Relaxed structures: Fd-3m YNi2(110) on Pm-3m LaSn3(110)

1 cell of YNi2(110) on 1 of LaSn3(110), with [1-10] along [001]; the film is strained by −4.8% and −4.8% in the plane and +4.6% along its normal. The learned potential PET-MAD placed the film on the substrate, for up to three pairs of terminations. DFT then relaxed up to 6 Å on each side of the interface, with the rest of the substrate held and the rest of the film rigid, and the same atoms of each slab alone.

The interface (4 La, 20 Ni, 12 Sn and 10 Y atoms), relaxed in r2SCAN+rVV10:
46
Lattice="4.7812 0 0 0 6.7616 0 0 0 40.32" pbc="T T F"
Sn 4.777 3.388 7.407
La 0 0.005 7.779
Sn 2.391 1.873 9.001
Sn 2.392 4.894 8.998
Sn 4.781 -0.001 10.937
La 4.779 3.381 10.946
Sn 2.391 1.69 12.515
Sn 2.391 5.071 12.515
La 0 0 14.205
Sn 0 3.381 14.205
Sn 2.39 1.699 15.822
Sn 2.39 5.047 15.96
Sn 4.78 6.674 17.447
La 4.779 3.27 17.609
Sn 2.389 1.33 19.2
Sn 2.389 4.266 19.866
Y 4.779 6.4 20.497
Ni 4.779 3.337 20.909
Ni 2.389 6.489 21.261
Y 2.388 2.147 22.314
Ni 1.221 4.745 22.385
Ni 3.555 4.745 22.385
Ni 4.779 3.133 23.673
Ni 2.388 6.565 23.663
Y 4.779 6.013 24.509
Y 2.388 4.057 24.92
Ni 1.214 1.558 24.999
Ni 3.562 1.558 24.999
Ni 4.778 3.246 26.219
Ni 2.388 6.557 26.224
Y 4.78 0.608 27.517
Y 2.39 2.373 27.517
Ni 1.192 4.869 27.516
Ni 3.586 4.873 27.518
Ni 4.779 3.174 28.802
Ni 2.388 6.567 28.802
Y 2.388 3.948 30.107
Y 4.779 5.793 30.106
Ni 1.19 1.491 30.17
Ni 3.58 1.49 30.169
Ni 4.778 3.036 31.511
Ni 2.388 6.708 31.513
Ni 1.192 4.868 32.455
Ni 3.581 4.873 32.456
Y 0.003 0.372 32.987
Y 2.394 2.614 32.994

The strained slab of Fd-3m YNi2(110) alone (20 Ni and 10 Y atoms), relaxed in r2SCAN+rVV10:
30
Lattice="4.7812 0 0 0 6.7616 0 0 0 25.6" pbc="T T F"
Y 4.778 0 6.566
Ni 4.778 2.971 7.241
Ni 2.388 6.399 7.207
Y 2.388 2.123 8.154
Ni 1.19 4.751 8.291
Ni 3.585 4.751 8.291
Ni 4.778 3.103 9.601
Ni 2.387 6.538 9.569
Y 4.778 5.963 10.475
Y 2.387 4.019 10.826
Ni 1.215 1.527 10.912
Ni 3.56 1.527 10.912
Ni 4.777 3.22 12.137
Ni 2.387 6.541 12.142
Y 4.779 0.589 13.438
Y 2.389 2.354 13.438
Ni 1.191 4.85 13.437
Ni 3.585 4.854 13.439
Ni 4.778 3.155 14.723
Ni 2.387 6.548 14.723
Y 2.387 3.929 16.028
Y 4.777 5.774 16.027
Ni 1.189 1.472 16.091
Ni 3.579 1.471 16.09
Ni 4.777 3.017 17.432
Ni 2.387 6.689 17.434
Ni 1.19 4.849 18.376
Ni 3.58 4.854 18.377
Y 0.002 0.353 18.908
Y 2.393 2.595 18.916

The interface (4 La, 20 Ni, 12 Sn and 10 Y atoms), relaxed in r2SCAN+rVV10:
46
Lattice="4.7812 0 0 0 6.7616 0 0 0 40.32" pbc="T T F"
Sn 2.366 1.555 7.092
Sn 4.752 6.716 8.118
La 4.775 3.381 8.635
Sn 2.396 1.441 10.063
Sn 2.387 5.01 10.316
La 4.78 0.038 11.915
Sn 4.773 3.389 11.87
Sn 2.391 1.69 13.522
Sn 2.391 5.071 13.522
Sn 4.779 0.063 15.169
La 4.779 3.424 15.223
Sn 2.388 5.146 16.816
Sn 2.388 1.922 17.066
La 4.778 6.738 18.4
Sn 4.778 3.429 18.75
Y 2.387 2.093 20.446
Sn 2.387 5.474 20.372
Ni 4.777 1.81 20.856
Y 4.777 4.299 21.993
Ni 1.14 0.175 22.08
Ni 3.632 0.175 22.08
Ni 4.777 1.969 23.318
Ni 2.386 5.282 23.357
Y 2.386 1.369 24.242
Y 4.776 6.203 24.605
Ni 1.168 3.702 24.658
Ni 3.604 3.702 24.658
Ni 4.777 1.951 25.904
Ni 2.386 5.393 25.887
Ni 1.19 0.264 27.197
Ni 3.584 0.259 27.199
Y 2.388 2.76 27.198
Y 4.778 4.525 27.198
Ni 4.778 1.924 28.467
Ni 2.387 5.34 28.487
Y 2.388 1.109 29.759
Ni 1.206 3.618 29.755
Ni 3.566 3.618 29.753
Y 4.778 5.992 29.983
Ni 4.777 2.009 30.99
Ni 2.388 5.263 31.192
Ni 3.554 0.349 32.252
Ni 1.218 0.35 32.25
Y 2.391 2.876 32.457
Ni 0.002 2.182 33.316
Y 4.778 5.137 33.336

The strained slab of Fd-3m YNi2(110) alone (20 Ni and 10 Y atoms), relaxed in r2SCAN+rVV10:
30
Lattice="4.7812 0 0 0 6.7616 0 0 0 25.6" pbc="T T F"
Ni 4.774 2.135 6.613
Y 4.775 5.045 6.669
Y 2.384 2.84 7.555
Ni 1.203 0.308 7.71
Ni 3.563 0.307 7.709
Ni 2.382 5.249 8.751
Ni 4.773 1.969 8.961
Y 4.773 5.948 9.989
Y 2.383 1.071 10.231
Ni 1.207 3.584 10.207
Ni 3.558 3.584 10.207
Ni 4.773 1.905 11.499
Ni 2.383 5.31 11.486
Ni 1.186 0.244 12.8
Ni 3.58 0.239 12.802
Y 2.384 2.74 12.801
Y 4.774 4.505 12.801
Ni 4.774 1.904 14.07
Ni 2.383 5.32 14.09
Y 2.384 1.089 15.362
Ni 1.202 3.598 15.358
Ni 3.562 3.598 15.356
Y 4.774 5.972 15.585
Ni 4.773 1.989 16.593
Ni 2.384 5.243 16.795
Ni 1.214 0.33 17.853
Ni 3.55 0.329 17.855
Y 2.387 2.857 18.06
Ni 4.779 2.162 18.919
Y 4.774 5.117 18.939

The interface (4 La, 20 Ni, 12 Sn and 10 Y atoms), relaxed in r2SCAN+rVV10:
46
Lattice="4.7812 0 0 0 6.7616 0 0 0 40.32" pbc="T T F"
Sn 4.777 3.388 7.206
La 0 0.005 7.578
Sn 2.391 1.873 8.8
Sn 2.392 4.894 8.797
Sn 4.781 -0.001 10.735
La 4.779 3.381 10.745
Sn 2.391 1.69 12.314
Sn 2.391 5.071 12.314
La 0 0 14.004
Sn 0 3.381 14.004
Sn 2.388 1.672 15.659
Sn 2.388 5.068 15.722
Sn 4.773 6.695 17.294
La 4.777 3.343 17.367
Sn 2.389 1.448 18.906
Sn 2.377 4.478 19.566
Y 4.77 6.582 20.4
Ni 4.748 3.141 20.558
Y 2.366 2.081 21.903
Ni 1.198 4.72 21.928
Ni 3.53 4.728 21.931
Ni 4.751 3.098 23.204
Ni 2.359 6.495 23.166
Y 4.751 5.948 24.126
Ni 1.181 1.515 24.516
Ni 3.539 1.515 24.517
Y 2.36 4.018 24.482
Ni 4.75 3.204 25.765
Ni 2.36 6.537 25.768
Y 4.751 0.577 27.064
Y 2.361 2.342 27.064
Ni 1.163 4.838 27.063
Ni 3.557 4.843 27.065
Ni 4.751 3.178 28.334
Ni 2.36 6.524 28.354
Ni 1.179 1.484 29.621
Ni 3.539 1.484 29.619
Y 2.361 3.993 29.626
Y 4.751 5.872 29.849
Ni 4.75 3.093 30.856
Ni 2.361 6.601 31.059
Ni 1.191 4.752 32.116
Ni 3.527 4.753 32.118
Y 2.364 2.226 32.324
Ni 4.756 2.92 33.182
Y 4.751 6.727 33.203
